Relaxed surfaces of TiMoC2 (P63/mmc)

Miller indices refer to the conventional cell with roughly a = 3.0 Å, c = 20.8 Å. A slab's termination, or an adsorbate's site, needn't be the most stable one. Unless it was free, the lattice is the bulk crystal's, which may come from another functional.

A (10-10) slab (24 C, 12 Mo and 12 Ti atoms), relaxed in RPBE:
48
Lattice="3.0208 0 0 0 20.9641 0 0 0 25.1643" pbc="T T F"
Mo 0 3.829 7.6
Mo 0 6.653 7.6
C 1.51 2.541 8.205
C 1.51 7.941 8.205
C 1.51 5.241 8.343
Ti 0 1.311 9.177
Ti 0 9.171 9.177
C 1.51 0.012 9.904
C 1.51 10.47 9.904
Mo 1.51 3.827 10.034
Mo 1.51 6.655 10.034
C 0 2.543 10.88
C 0 5.241 10.872
C 0 7.939 10.88
Ti 0 11.684 10.854
Ti 0 19.762 10.854
C 1.51 13.01 11.602
C 1.51 18.436 11.602
Ti 1.51 1.281 11.737
Ti 1.51 9.201 11.737
C 1.51 15.723 11.986
Mo 0 14.303 12.519
Mo 0 17.143 12.519
C 0 0 12.582
Mo 0 3.821 12.646
Mo 0 6.661 12.646
C 0 10.482 12.582
C 1.51 5.241 13.178
Ti 1.51 11.763 13.427
Ti 1.51 19.683 13.427
C 1.51 2.528 13.562
C 1.51 7.954 13.562
Ti 0 1.202 14.311
Ti 0 9.28 14.311
C 0 13.025 14.284
C 0 15.723 14.292
C 0 18.421 14.284
Mo 1.51 14.31 15.131
Mo 1.51 17.137 15.131
C 1.51 10.494 15.26
C 1.51 20.952 15.26
Ti 0 11.793 15.987
Ti 0 19.653 15.987
C 1.51 15.723 16.821
C 1.51 13.023 16.959
C 1.51 18.423 16.959
Mo 0 14.311 17.565
Mo 0 17.135 17.565

A (10-10) slab with N added as an adsorbate (48 C, 24 Mo, 1 N and 24 Ti atoms), relaxed in RPBE with the first 74 atoms held:
97
Lattice="6.0416 0 0 0 20.9641 0 0 0 25.1643" pbc="T T F"
Mo 0 3.829 6.35
Mo 3.021 3.829 6.35
Mo 0 6.653 6.35
Mo 3.021 6.653 6.35
C 1.51 2.541 6.955
C 4.531 2.541 6.955
C 1.51 7.941 6.955
C 4.531 7.941 6.955
C 1.51 5.241 7.093
C 4.531 5.241 7.093
Ti 0 1.311 7.927
Ti 3.021 1.311 7.927
Ti 0 9.171 7.927
Ti 3.021 9.171 7.927
C 1.51 0.012 8.654
C 4.531 0.012 8.654
C 1.51 10.47 8.654
C 4.531 10.47 8.654
Mo 1.51 3.827 8.784
Mo 4.531 3.827 8.784
Mo 1.51 6.655 8.784
Mo 4.531 6.655 8.784
C 0 2.543 9.63
C 3.021 2.543 9.63
C 0 5.241 9.622
C 3.021 5.241 9.622
C 0 7.939 9.63
C 3.021 7.939 9.63
Ti 0 11.684 9.604
Ti 3.021 11.684 9.604
Ti 0 19.762 9.604
Ti 3.021 19.762 9.604
C 1.51 13.01 10.352
C 4.531 13.01 10.352
C 1.51 18.436 10.352
C 4.531 18.436 10.352
Ti 1.51 1.281 10.487
Ti 4.531 1.281 10.487
Ti 1.51 9.201 10.487
Ti 4.531 9.201 10.487
C 1.51 15.723 10.736
C 4.531 15.723 10.736
C 0 0 11.332
C 3.021 0 11.332
C 0 10.482 11.332
C 3.021 10.482 11.332
Mo 0 14.303 11.269
Mo 3.021 14.303 11.269
Mo 0 17.143 11.269
Mo 3.021 17.143 11.269
Mo 0 3.821 11.396
Mo 3.021 3.821 11.396
Mo 0 6.661 11.396
Mo 3.021 6.661 11.396
C 1.51 5.241 11.928
C 4.531 5.241 11.928
Ti 1.51 11.763 12.177
Ti 4.531 11.763 12.177
Ti 1.51 19.683 12.177
Ti 4.531 19.683 12.177
C 1.51 2.528 12.312
C 4.531 2.528 12.312
C 1.51 7.954 12.312
C 4.531 7.954 12.312
C 0 13.025 13.034
C 3.021 13.025 13.034
C 0 15.723 13.042
C 3.021 15.723 13.042
C 0 18.421 13.034
C 3.021 18.421 13.034
Ti 0 1.202 13.061
Ti 3.021 1.202 13.061
Ti 0 9.28 13.061
Ti 3.021 9.28 13.061
Mo 1.51 14.302 13.874
Mo 4.531 14.308 13.875
Mo 1.51 17.144 13.874
Mo 4.531 17.138 13.875
C 1.51 10.49 14.006
C 4.531 10.485 14.01
C 1.51 20.956 14.006
C 4.531 20.961 14.01
Ti 3.024 11.789 14.744
Ti 6.038 11.789 14.744
Ti 3.024 19.657 14.744
Ti 6.038 19.657 14.744
C 4.531 15.723 15.542
C 1.51 15.723 15.563
C 1.51 13.008 15.672
C 4.531 12.984 15.748
C 1.51 18.438 15.672
C 4.531 18.462 15.748
Mo 3.032 14.312 16.326
Mo 6.03 14.312 16.326
Mo 3.032 17.134 16.326
Mo 6.03 17.134 16.326
N 1.51 15.723 17.082

A (10-10) slab with N added as an adsorbate (48 C, 24 Mo, 1 N and 24 Ti atoms), relaxed in RPBE with the first 74 atoms held:
97
Lattice="6.0416 0 0 0 20.9641 0 0 0 25.1643" pbc="T T F"
Mo 0 3.829 6.35
Mo 3.021 3.829 6.35
Mo 0 6.653 6.35
Mo 3.021 6.653 6.35
C 1.51 2.541 6.955
C 4.531 2.541 6.955
C 1.51 7.941 6.955
C 4.531 7.941 6.955
C 1.51 5.241 7.093
C 4.531 5.241 7.093
Ti 0 1.311 7.927
Ti 3.021 1.311 7.927
Ti 0 9.171 7.927
Ti 3.021 9.171 7.927
C 1.51 0.012 8.654
C 4.531 0.012 8.654
C 1.51 10.47 8.654
C 4.531 10.47 8.654
Mo 1.51 3.827 8.784
Mo 4.531 3.827 8.784
Mo 1.51 6.655 8.784
Mo 4.531 6.655 8.784
C 0 2.543 9.63
C 3.021 2.543 9.63
C 0 5.241 9.622
C 3.021 5.241 9.622
C 0 7.939 9.63
C 3.021 7.939 9.63
Ti 0 11.684 9.604
Ti 3.021 11.684 9.604
Ti 0 19.762 9.604
Ti 3.021 19.762 9.604
C 1.51 13.01 10.352
C 4.531 13.01 10.352
C 1.51 18.436 10.352
C 4.531 18.436 10.352
Ti 1.51 1.281 10.487
Ti 4.531 1.281 10.487
Ti 1.51 9.201 10.487
Ti 4.531 9.201 10.487
C 1.51 15.723 10.736
C 4.531 15.723 10.736
C 0 0 11.332
C 3.021 0 11.332
C 0 10.482 11.332
C 3.021 10.482 11.332
Mo 0 14.303 11.269
Mo 3.021 14.303 11.269
Mo 0 17.143 11.269
Mo 3.021 17.143 11.269
Mo 0 3.821 11.396
Mo 3.021 3.821 11.396
Mo 0 6.661 11.396
Mo 3.021 6.661 11.396
C 1.51 5.241 11.928
C 4.531 5.241 11.928
Ti 1.51 11.763 12.177
Ti 4.531 11.763 12.177
Ti 1.51 19.683 12.177
Ti 4.531 19.683 12.177
C 1.51 2.528 12.312
C 4.531 2.528 12.312
C 1.51 7.954 12.312
C 4.531 7.954 12.312
C 0 13.025 13.034
C 3.021 13.025 13.034
C 0 15.723 13.042
C 3.021 15.723 13.042
C 0 18.421 13.034
C 3.021 18.421 13.034
Ti 0 1.202 13.061
Ti 3.021 1.202 13.061
Ti 0 9.28 13.061
Ti 3.021 9.28 13.061
Mo 1.51 14.339 13.891
Mo 4.531 14.313 13.879
Mo 1.51 17.146 13.876
Mo 4.531 17.156 13.882
C 1.51 10.494 13.986
C 4.531 10.487 14.02
C 1.51 20.959 14.01
C 4.531 20.959 14.01
Ti 3.032 11.776 14.723
Ti 6.031 11.776 14.723
Ti 3.022 19.662 14.735
Ti 6.04 19.662 14.735
C 1.51 15.721 15.545
C 4.531 15.767 15.609
C 4.531 13.013 15.689
C 1.51 18.441 15.693
C 4.531 18.437 15.709
C 1.51 12.796 15.977
Mo 3.075 14.329 16.33
Mo 5.988 14.329 16.33
Mo 0.01 17.159 16.323
Mo 3.011 17.159 16.323
N 1.51 13.333 17.236
